Relaxed surfaces of V2C (P-3m1)

Miller indices refer to the conventional cell with roughly a = 2.9 Å, c = 4.5 Å. A slab's termination, or an adsorbate's site, needn't be the most stable one. Unless it was free, the lattice is the bulk crystal's, which may come from another functional.

A (0001) slab (2 C and 4 V atoms), relaxed in RPBE:
6
Lattice="2.9065 0 0 -1.4533 2.5171 0 0 0 21.41" pbc="T T F"
V 1.453 0.839 7.319
C 0 0 8.401
V 0 1.678 9.552
V 1.453 0.839 11.857
C 0 0 13.009
V 0 1.678 14.091

A (0001) slab with S added as an adsorbate (6 C, 1 S and 12 V atoms), relaxed in RPBE with the first 9 atoms held:
19
Lattice="0 5.0342 0 -4.3598 2.5171 0 0 0 21.41" pbc="T T F"
V -1.453 0.839 6.069
V -2.907 3.356 6.069
V 0 3.356 6.069
C 0 0 7.151
C -1.453 2.517 7.151
C -2.907 5.034 7.151
V -2.907 1.678 8.302
V 0 1.678 8.302
V -1.453 4.195 8.302
V -1.453 0.839 10.588
V -2.907 3.356 10.613
V 0 3.356 10.613
C -0.011 0.007 11.734
C -1.453 2.504 11.734
C -2.895 5.041 11.734
V -2.883 1.664 12.846
V -0.024 1.664 12.846
V -1.453 4.223 12.846
S -1.453 0.839 14.544

A (0001) slab with S added as an adsorbate (6 C, 1 S and 12 V atoms), relaxed in RPBE with the first 9 atoms held:
19
Lattice="0 5.0342 0 -4.3598 2.5171 0 0 0 21.41" pbc="T T F"
V -1.453 0.839 6.069
V -2.907 3.356 6.069
V 0 3.356 6.069
C 0 0 7.151
C -1.453 2.517 7.151
C -2.907 5.034 7.151
V -2.907 1.678 8.302
V 0 1.678 8.302
V -1.453 4.195 8.302
V -1.481 0.855 10.606
V 0 3.324 10.606
V -2.879 3.372 10.606
C 0 0 11.657
C -1.453 2.517 11.789
C -2.907 5.034 11.789
V 0 1.625 12.847
V -2.953 1.705 12.847
V -1.407 4.222 12.847
S 0 0 14.565
